Relaxed point defects in BaO2 (I4/mmm)

Each is one defect in a periodic cell, named by the atoms that it adds and removes. Nearby atoms may have rearranged, and its site needn't be the most stable one. Unless it was free, the lattice is the bulk crystal's, which may come from another functional.

One O vacancy (Ba16O31, charge -2), loosely relaxed in r2SCAN:
47
Lattice="0 -7.6205 -6.8585 -7.6205 0 -6.8585 7.6205 0 -6.8585" pbc="T T T"
Ba -1.868 -5.803 -17.129
Ba 1.91 -5.738 -17.055
O 0.068 -7.52 -16.518
O -3.891 -7.589 -16.378
O 0.033 -3.838 -16.373
O -1.924 -5.717 -14.474
O 2.268 -6.019 -14.345
Ba 0.089 -7.522 -13.858
Ba 3.745 -3.871 -13.718
Ba -0.291 -3.441 -13.604
O 1.622 -5.418 -13.128
O -5.771 -5.759 -12.951
O -1.945 -5.693 -12.987
O 5.758 -5.662 -12.982
O 1.982 -1.835 -12.99
O -1.212 -1.296 -12.314
O 3.756 -3.915 -11.112
O -3.79 -3.779 -11.068
O -0.037 -3.885 -10.98
Ba 1.863 -5.735 -10.385
Ba -1.941 -5.74 -10.325
Ba 5.626 -1.99 -10.303
Ba 1.787 -1.86 -10.296
Ba -1.893 -1.878 -10.123
O 3.667 -3.899 -9.629
O -3.841 -3.818 -9.575
O 3.801 -0.004 -9.557
O 0.012 -3.876 -9.491
O 5.422 -2.162 -7.891
O -1.887 -5.689 -7.616
O 1.955 -5.691 -7.588
O 1.869 -1.952 -7.626
O -5.702 -1.924 -7.62
O -1.932 -1.917 -7.567
Ba 0.056 -7.561 -7.013
Ba 3.761 -3.849 -6.963
Ba -0.014 -3.784 -6.822
Ba 4.162 -0.282 -6.769
Ba -3.776 -0.012 -6.831
O -1.881 -1.903 -6.077
O 1.923 -1.892 -6.138
O 0.024 -3.888 -4.152
O -3.875 -0.002 -4.191
O -0.035 -0.033 -4.24
O 3.734 -0.007 -4.152
Ba 1.876 -1.931 -3.468
O -0.02 -0.016 -2.747

One O vacancy (Ba16O31, charge -1, atomic moments summing to 0.9 μB), loosely relaxed in r2SCAN:
47
Lattice="0 -7.6205 -6.8585 -7.6205 0 -6.8585 7.6205 0 -6.8585" pbc="T T T"
Ba -1.889 -5.738 -17.111
Ba 1.889 -5.73 -17.112
O 0.016 -7.6 -16.752
O -3.854 -7.603 -16.363
O 3.805 -7.603 -16.411
O 0.024 -3.82 -16.4
O 1.997 -5.781 -14.454
O -1.917 -5.695 -14.47
Ba 0.033 -7.587 -13.874
Ba -3.825 -7.597 -13.693
Ba 3.783 -3.837 -13.698
Ba -0.094 -3.699 -13.695
O -1.903 -5.716 -12.983
O 1.834 -5.65 -12.981
O -5.789 -5.782 -12.94
O 5.749 -5.734 -12.943
O 1.888 -1.86 -12.943
O -1.719 -1.755 -12.643
O 0.002 -7.617 -11.073
O -3.84 -7.612 -11.043
O 3.778 -7.598 -10.995
O -3.822 -3.818 -11.026
O 0.019 -3.841 -10.99
O 3.79 -3.832 -11.044
Ba -1.915 -5.719 -10.298
Ba 1.904 -5.718 -10.3
Ba 1.88 -1.888 -10.25
Ba -1.895 -1.895 -10.202
O 0.022 -7.597 -9.577
O 3.764 -3.854 -9.555
O 0.018 -3.853 -9.5
O -3.829 -3.823 -9.535
O 5.641 -1.943 -7.857
O -1.906 -5.703 -7.576
O 1.94 -5.686 -7.567
O -5.711 -1.917 -7.576
O -1.916 -1.906 -7.589
O 1.917 -1.923 -7.612
Ba 7.555 -0.063 -6.957
Ba 3.882 -3.731 -6.861
Ba 0.024 -3.822 -6.831
Ba 3.915 -0.091 -6.83
O -1.897 -1.904 -6.102
O 1.901 -1.886 -6.125
O 0.01 -3.84 -4.173
Ba -1.916 -1.917 -3.463
Ba 1.898 -1.914 -3.442
